Relaxed point defects in Ag2CdSiTeSe3 (Cm)

Each is one defect in a periodic cell, named by the atoms that it adds and removes. Nearby atoms may have rearranged, and its site needn't be the most stable one. Unless it was free, the lattice is the bulk crystal's, which may come from another functional.

Pd in place of one Ag atom (Ag11Cd6PdSe18Si6Te6, charge +1), loosely relaxed in r2SCAN+rVV10:
48
Lattice="8.3615 -4.1361 -6.0269 4.3177 -8.2721 6.0963 -4.3177 -8.2721 -6.0963" pbc="T T T"
Se 4.352 -8.221 -7.755
Te 3.88 -12.359 -7.581
Pd 7.9 -19.243 -6.332
Ag 8.159 -5.608 -6.206
Ag 4.342 -14.631 -6.11
Ag -0.125 -10.54 -5.989
Ag 4.144 -10.141 -5.957
Ag 4.166 -6.346 -5.91
Se 2.191 -14.676 -4.581
Se 6.363 -14.211 -4.532
Se -2.279 -10.608 -4.517
Se 6.285 -10.569 -4.496
Se 1.97 -6.455 -4.479
Se 6.314 -5.925 -4.466
Se 6.378 -18.751 -4.449
Se 1.987 -10.146 -4.447
Cd -2.207 -8.212 -3.218
Si 6.201 -12.403 -3.124
Si 1.943 -8.291 -3.099
Cd 6.271 -8.29 -3.077
Si 10.376 -8.321 -3.099
Cd 2.089 -4.124 -3.1
Si 6.269 -4.08 -3.086
Cd 6.396 -16.419 -3.026
Cd 2.042 -12.453 -3.027
Se 0.076 -8.336 -1.751
Se 4.416 -4.109 -1.778
Se 4.383 -12.475 -1.749
Se 8.573 -8.326 -1.717
Te 3.998 -16.568 -1.545
Te 8.155 -12.446 -1.517
Te 3.92 -8.221 -1.527
Te -0.252 -3.978 -1.523
Te -0.336 -12.705 -1.449
Ag 4.362 -10.497 -0.054
Ag 0.147 -10.337 -0.094
Ag 0.012 -6.32 -0.107
Ag 4.146 -14.357 0.128
Ag 8.653 -10.263 0.054
Ag 4.357 -5.997 0.087
Se 1.935 -14.182 1.494
Se 2.213 -10.609 1.501
Se 6.449 -10.123 1.505
Se 2.118 -5.946 1.463
Cd 1.957 -8.273 2.76
Si 6.502 -8.268 2.824
Si 2.087 -12.41 2.931
Se 4.475 -8.201 3.97

Pd in place of one Ag atom (Ag11Cd6PdSe18Si6Te6, charge -1), loosely relaxed in r2SCAN+rVV10:
48
Lattice="8.3615 -4.1361 -6.0269 4.3177 -8.2721 6.0963 -4.3177 -8.2721 -6.0963" pbc="T T T"
Cd 5.806 -12.256 -9.608
Se 4.224 -8.344 -7.905
Te 3.805 -12.426 -7.594
Ag -0.001 -10.505 -6.08
Ag 4.233 -6.44 -6.117
Ag 4.297 -14.664 -6.04
Ag 4.214 -10.165 -5.984
Ag 8.519 -5.735 -5.79
Se 6.482 -18.961 -4.53
Se 2.104 -14.717 -4.535
Se 6.378 -14.244 -4.517
Se -2.095 -10.661 -4.473
Se 6.347 -10.582 -4.519
Se 2.038 -10.152 -4.467
Se 2.121 -6.463 -4.468
Se 6.239 -6.033 -4.449
Cd 6.207 -16.624 -3.194
Si 10.408 -16.445 -3.124
Si 6.196 -12.417 -3.146
Si 1.848 -8.298 -3.111
Si 6.157 -4.174 -3.088
Cd 1.944 -4.128 -3.094
Cd 1.89 -12.466 -3.028
Cd 10.454 -12.36 -3.02
Cd 6.17 -8.326 -3.034
Si 10.413 -8.338 -3.026
Se -0.099 -8.28 -1.943
Se 4.328 -12.375 -1.835
Se 4.297 -4.161 -1.77
Se 8.531 -8.318 -1.721
Te 3.92 -16.542 -1.55
Te 8.094 -12.386 -1.455
Te 3.803 -8.297 -1.489
Te -0.365 -3.907 -1.507
Te -0.38 -12.76 -1.4
Ag 0.089 -10.336 -0.278
Ag 0.074 -6.3 -0.218
Ag 4.544 -14.286 -0.067
Ag 4.286 -10.567 0.091
Ag 4.3 -6.046 0.103
Ag 8.687 -10.162 0.164
Pd 0.449 -15.185 0.329
Se 2.332 -14.003 1.414
Se 2.065 -10.453 1.536
Se 6.408 -10.108 1.55
Se 2.065 -5.985 1.529
Si 6.263 -8.28 2.952
Se 4.446 -8.189 4.306

Pd in place of one Ag atom (Ag11Cd6PdSe18Si6Te6, atomic moments summing to 0.8 μB), relaxed in r2SCAN+rVV10:
48
Lattice="8.3615 -4.1361 -6.0269 4.3177 -8.2721 6.0963 -4.3177 -8.2721 -6.0963" pbc="T T T"
Se 4.25 -8.306 -7.844
Te 3.822 -12.41 -7.587
Ag 4.285 -14.662 -6.056
Ag -0.027 -10.523 -6.075
Ag 4.219 -10.177 -5.982
Ag 4.242 -6.428 -6.024
Se 2.106 -14.717 -4.555
Se 6.382 -18.854 -4.503
Se 6.329 -14.258 -4.496
Se -2.143 -10.613 -4.489
Se 6.32 -10.595 -4.493
Se 2.032 -10.131 -4.496
Se 2.064 -6.464 -4.499
Se 6.31 -5.97 -4.486
Cd -2.252 -8.219 -3.197
Cd 6.229 -16.568 -3.083
Si 10.399 -16.562 -3.108
Cd 1.996 -12.445 -3.091
Si 6.191 -12.427 -3.116
Cd 10.375 -12.431 -3.125
Si 1.941 -8.295 -3.124
Cd 6.235 -8.287 -3.085
Si 10.403 -8.331 -3.067
Cd 2.005 -4.148 -3.094
Si 6.197 -4.128 -3.11
Se 4.341 -12.426 -1.788
Se 0.072 -8.305 -1.798
Se 4.346 -4.151 -1.78
Se 8.562 -8.317 -1.73
Te 3.891 -16.527 -1.517
Te -0.308 -12.614 -1.468
Te 8.116 -12.433 -1.476
Te 3.891 -8.281 -1.516
Te -0.331 -4.015 -1.533
Pd 0.048 -14.861 -0.102
Ag 0.091 -10.265 -0.081
Ag 0.065 -6.32 -0.094
Ag 4.324 -10.538 0.038
Ag 0.123 -1.66 0.041
Ag 4.307 -14.273 0.084
Ag 8.611 -10.204 0.105
Ag 4.315 -6.036 0.064
Se 2.063 -14.208 1.467
Se 2.142 -10.6 1.527
Se 2.118 -5.981 1.524
Se 6.402 -10.121 1.561
Si 6.312 -8.274 2.915
Se 4.398 -8.219 4.197

One Ag vacancy (Ag15Cd8Se24Si8Te8), relaxed in r2SCAN+rVV10:
63
Lattice="-8.4528 -8.2721 -0.0462 8.4528 -8.2721 0.0462 -25.1759 0 12.0076" pbc="T T T"
Ag -4.139 -10.516 -0.008
Ag -4.333 -6.086 0.111
Ag 4.449 -6.001 0.131
Se -1.847 -14.788 1.43
Se -6.59 -5.865 1.387
Se -6.339 -10.548 1.468
Se -2.025 -10.116 1.489
Se -2.116 -6.447 1.487
Se 2.177 -5.944 1.517
Se -2.069 -1.851 1.522
Se 2.149 -10.536 1.551
Cd -2.082 -12.503 2.808
Si -10.625 -8.254 2.824
Cd -6.404 -8.15 2.769
Si -6.395 -12.378 2.854
Si -2.197 -8.287 2.868
Cd 2.093 -8.239 2.943
Si -6.418 -4.133 2.85
Cd -2.121 -4.15 2.914
Se -8.236 -12.426 4.214
Se -12.473 -8.265 4.187
Se -4.082 -8.282 4.171
Se -8.259 -4.074 4.225
Te -12.92 -12.437 4.429
Te -17.168 -8.227 4.41
Te -12.862 -4.117 4.378
Te -8.677 -8.307 4.455
Ag -12.527 -14.715 5.994
Ag -16.771 -10.463 6.007
Ag -8.242 -10.545 6.045
Ag -12.486 -10.18 5.995
Ag -12.477 -6.352 5.979
Ag -16.722 -6 6.048
Ag -8.283 -6.022 5.957
Ag -12.536 -1.87 5.987
Se -14.692 -14.744 7.525
Se -18.927 -10.536 7.543
Se -14.666 -10.102 7.526
Se -14.621 -6.439 7.532
Se -18.923 -5.966 7.503
Se -10.415 -10.579 7.571
Se -10.415 -5.947 7.552
Se -14.65 -1.89 7.596
Si -19.019 -12.394 8.898
Cd -14.702 -12.42 8.914
Si -23.205 -8.292 8.884
Si -14.783 -8.272 8.925
Si -18.974 -4.14 8.918
Cd -10.44 -8.259 8.955
Cd -18.811 -8.241 8.99
Cd -14.781 -4.186 9.047
Se -20.852 -4.154 10.24
Se -20.847 -12.46 10.275
Se -25.043 -8.314 10.251
Se -16.531 -8.034 10.349
Te -29.693 -8.273 10.403
Te -25.498 -4.099 10.435
Te -25.57 -12.707 10.545
Te -21.237 -8.222 10.475
Ag -25.053 -10.383 11.877
Ag -25.127 -1.788 11.913
Ag -20.872 -10.495 12.007
Ag -25.101 -6.351 12
